Relaxed structures: Pnma GeS(001) on Cmc21 BaZnF4(010)

2 cells of GeS(001) on 3 of BaZnF4(010), with [010] along [10-1]; the film is strained by −0.1% and −3.8% in the plane and +1.7% along its normal. The learned potential PET-MAD placed the film on the substrate, for up to three pairs of terminations. DFT then relaxed up to 6 Å on each side of the interface, with the rest of the substrate held and the rest of the film rigid, and the same atoms of each slab alone.

The interface (18 Ba, 72 F, 40 Ge, 40 S and 18 Zn atoms), relaxed in r2SCAN+rVV10:
188
Lattice="4.2128 5.7647 0 -8.4256 5.7647 0 0 0 60.48" pbc="T T F"
F -6.321 4.337 7.811
F -2.108 4.337 7.811
F 2.104 4.337 7.811
F -2.107 1.526 8.239
F -6.319 7.291 8.239
F -2.107 7.291 8.239
Ba -4.216 2.943 8.751
Ba -0.003 2.943 8.751
Ba -4.216 8.707 8.751
Zn -6.32 5.641 9.249
Zn -2.107 5.641 9.249
Zn 2.106 5.641 9.249
F -4.212 5.594 9.504
F 0.001 5.594 9.504
F -4.212 11.359 9.504
F -2.105 3.821 10.335
F 2.108 3.821 10.335
F -2.105 9.586 10.335
F -6.318 6.627 10.998
F -2.105 6.627 10.998
F 2.107 6.627 10.998
F 0.001 2.649 11.738
F -4.212 8.413 11.738
F 0.001 8.413 11.738
Zn -2.106 2.677 11.933
Zn -6.319 8.441 11.933
Zn -2.106 8.441 11.933
Ba -4.213 5.754 12.714
Ba 0 5.754 12.714
Ba -4.213 11.519 12.714
F -2.106 4.236 13.103
F 2.106 4.236 13.103
F -2.106 10.001 13.103
F -2.106 1.475 13.507
F -6.319 7.24 13.507
F -2.106 7.24 13.507
F -4.213 4.358 14.935
F 0 4.358 14.935
F -4.213 10.122 14.935
F 0 1.354 15.339
F -4.213 7.119 15.339
F 0 7.119 15.339
Ba -2.106 2.872 15.728
Ba -6.319 8.636 15.728
Ba -2.106 8.636 15.728
Zn -4.213 5.557 16.521
Zn 0 5.557 16.521
Zn -4.213 11.321 16.521
F -6.319 5.519 16.694
F -2.106 5.519 16.694
F 2.106 5.519 16.694
F -4.213 3.696 17.403
F 0 3.696 17.403
F -4.213 9.46 17.403
F 0 0.813 18.202
F -4.213 6.578 18.202
F 0 6.578 18.202
F -2.106 2.636 18.911
F -6.319 8.401 18.911
F -2.106 8.401 18.911
Zn 0 2.674 19.084
Zn -4.213 8.439 19.084
Zn 0 8.439 19.084
Ba -6.319 5.754 19.877
Ba -2.106 5.754 19.877
Ba 2.106 5.754 19.877
F -4.213 4.236 20.266
F 0 4.236 20.266
F -4.213 10.001 20.266
F 0 1.475 20.671
F -4.213 7.24 20.671
F 0 7.24 20.671
F -6.319 4.358 22.098
F -2.106 4.358 22.098
F 2.106 4.358 22.098
F -6.319 7.119 22.502
F -2.106 7.119 22.502
F 2.106 7.119 22.502
Ba -0.003 2.866 22.909
Ba -4.209 8.627 22.915
Ba -0.008 8.618 22.93
Zn -6.306 5.56 23.682
Zn -2.15 5.559 23.664
Zn 2.12 5.555 23.659
F -4.232 5.497 23.835
F -0.006 5.556 23.864
F -4.199 11.307 23.881
F -2.062 3.755 24.602
F 2.102 3.757 24.632
F -2.165 9.513 24.621
F -6.269 6.697 25.31
F -2.218 6.699 25.262
F 2.143 6.687 25.259
F -0.008 8.394 25.958
F -0.014 2.698 26.112
F -4.221 8.504 26.237
Zn -2.153 2.721 26.311
Zn -6.34 8.488 26.375
Zn -2.071 8.506 26.355
Ba -0.038 5.713 26.696
Ba -8.421 5.768 26.848
Ba -4.212 5.903 27.067
F -2.183 4.364 27.335
F -6.277 4.392 27.37
F 2.116 4.38 27.36
F -2.002 7.193 27.779
F 2.015 7.195 27.761
F -6.413 7.219 27.864
Ge -0.907 2.836 29.831
Ge 1.022 5.57 29.982
S -2.7 3.97 31.041
S 2.98 6.5 30.971
S -0.621 6.878 31.176
S 0.804 3.656 31.384
Ge -5.633 8.03 31.69
Ge -3.439 10.839 31.713
Ge -1.404 5.181 32.718
Ge 0.774 8.084 32.693
S -3.324 6.524 33.329
S -6.91 6.733 33.273
S -1.173 9.405 33.334
S -4.789 9.642 33.281
Ge -0.433 2.382 33.935
Ge 1.69 5.286 33.94
Ge -4.608 5.268 34.948
Ge -2.491 8.141 34.93
S 0.914 3.624 35.508
S -2.696 3.911 35.644
S 3.022 6.504 35.552
S -0.582 6.79 35.632
Ge -5.594 8.039 36.209
Ge -3.488 10.922 36.209
Ge -1.383 5.16 37.237
Ge 0.723 8.042 37.237
S -6.9 6.787 37.806
S -4.793 9.669 37.806
S -3.305 6.517 37.891
S -1.199 9.399 37.891
Ge -0.399 2.376 38.447
Ge 1.708 5.258 38.447
Ge -4.615 5.262 39.49
Ge -2.508 8.144 39.49
S 0.909 3.631 40.042
S 3.016 6.513 40.042
S -2.691 3.908 40.129
S -0.585 6.791 40.129
Ge -5.594 8.039 40.691
Ge -3.488 10.922 40.691
Ge -1.383 5.16 41.719
Ge 0.723 8.042 41.719
S -6.9 6.787 42.288
S -4.793 9.669 42.288
S -3.305 6.517 42.373
S -1.199 9.399 42.373
Ge -0.399 2.376 42.93
Ge 1.708 5.258 42.93
Ge -4.615 5.262 43.973
Ge -2.508 8.144 43.973
S 0.909 3.631 44.525
S 3.016 6.513 44.525
S -2.691 3.908 44.612
S -0.585 6.791 44.612
Ge -5.594 8.039 45.173
Ge -3.488 10.922 45.173
Ge -1.383 5.16 46.201
Ge 0.723 8.042 46.201
S -6.9 6.787 46.77
S -4.793 9.669 46.77
S -3.305 6.494 46.912
S -1.198 9.376 46.912
Ge -0.377 2.372 47.497
Ge 1.729 5.254 47.497
Ge -4.646 5.258 48.5
Ge -2.539 8.141 48.5
S 0.94 3.623 49.087
S 3.047 6.506 49.087
S -2.731 3.879 49.223
S -0.625 6.761 49.223
Ge -5.551 8.044 49.731
Ge -3.445 10.927 49.731
Ge -1.397 5.111 50.798
Ge 0.709 7.993 50.798
S -6.91 6.846 51.316
S -4.803 9.728 51.316
S -3.377 6.519 51.361
S -1.27 9.401 51.361
Ge -5.24 5.661 52.632
Ge -3.134 8.544 52.632

The strained slab of Pnma GeS(001) alone (40 Ge and 40 S atoms), relaxed in r2SCAN+rVV10:
80
Lattice="4.2128 5.7647 0 -8.4256 5.7647 0 0 0 36" pbc="T T F"
Ge -1.043 2.765 6.628
Ge 1.064 5.647 6.628
S 0.79 3.645 7.925
S -2.737 3.969 7.886
S 2.896 6.529 7.925
S -0.629 6.851 7.886
Ge -5.635 7.993 8.456
Ge -3.53 10.876 8.458
Ge -1.377 5.169 9.484
Ge 0.729 8.052 9.485
S -6.951 6.749 10.034
S -4.846 9.629 10.034
S -3.313 6.507 10.114
S -1.207 9.39 10.114
Ge -0.466 2.385 10.733
Ge 1.641 5.268 10.733
Ge -4.623 5.255 11.716
Ge -2.517 8.137 11.716
S 0.879 3.615 12.318
S 2.985 6.497 12.319
S -2.716 3.904 12.431
S -0.61 6.786 12.431
Ge -5.624 8.038 13.004
Ge -3.518 10.92 13.004
Ge -1.413 5.158 14.032
Ge 0.693 8.041 14.032
S -6.93 6.785 14.601
S -4.823 9.668 14.601
S -3.335 6.515 14.686
S -1.229 9.398 14.686
Ge -0.429 2.374 15.243
Ge 1.678 5.256 15.243
Ge -4.645 5.26 16.286
Ge -2.538 8.143 16.286
S 0.88 3.629 16.837
S 2.986 6.512 16.837
S -2.721 3.907 16.924
S -0.615 6.789 16.924
Ge -5.624 8.038 17.486
Ge -3.518 10.92 17.486
Ge -1.413 5.158 18.514
Ge 0.693 8.041 18.514
S -6.93 6.785 19.083
S -4.823 9.668 19.083
S -3.335 6.515 19.168
S -1.229 9.398 19.168
Ge -0.429 2.374 19.725
Ge 1.678 5.256 19.725
Ge -4.645 5.26 20.768
Ge -2.538 8.143 20.768
S 0.88 3.629 21.32
S 2.986 6.512 21.32
S -2.721 3.907 21.407
S -0.615 6.789 21.407
Ge -5.624 8.038 21.969
Ge -3.518 10.92 21.969
Ge -1.413 5.158 22.996
Ge 0.693 8.041 22.996
S -6.93 6.785 23.565
S -4.823 9.668 23.565
S -3.335 6.493 23.707
S -1.228 9.375 23.707
Ge -0.407 2.371 24.292
Ge 1.7 5.253 24.292
Ge -4.676 5.257 25.295
Ge -2.569 8.139 25.295
S 0.91 3.622 25.882
S 3.017 6.504 25.882
S -2.761 3.877 26.018
S -0.655 6.76 26.018
Ge -5.581 8.043 26.526
Ge -3.475 10.925 26.526
Ge -1.427 5.109 27.593
Ge 0.68 7.992 27.593
S -6.94 6.844 28.111
S -4.833 9.726 28.111
S -3.406 6.518 28.156
S -1.3 9.4 28.156
Ge -5.27 5.66 29.427
Ge -3.164 8.542 29.427
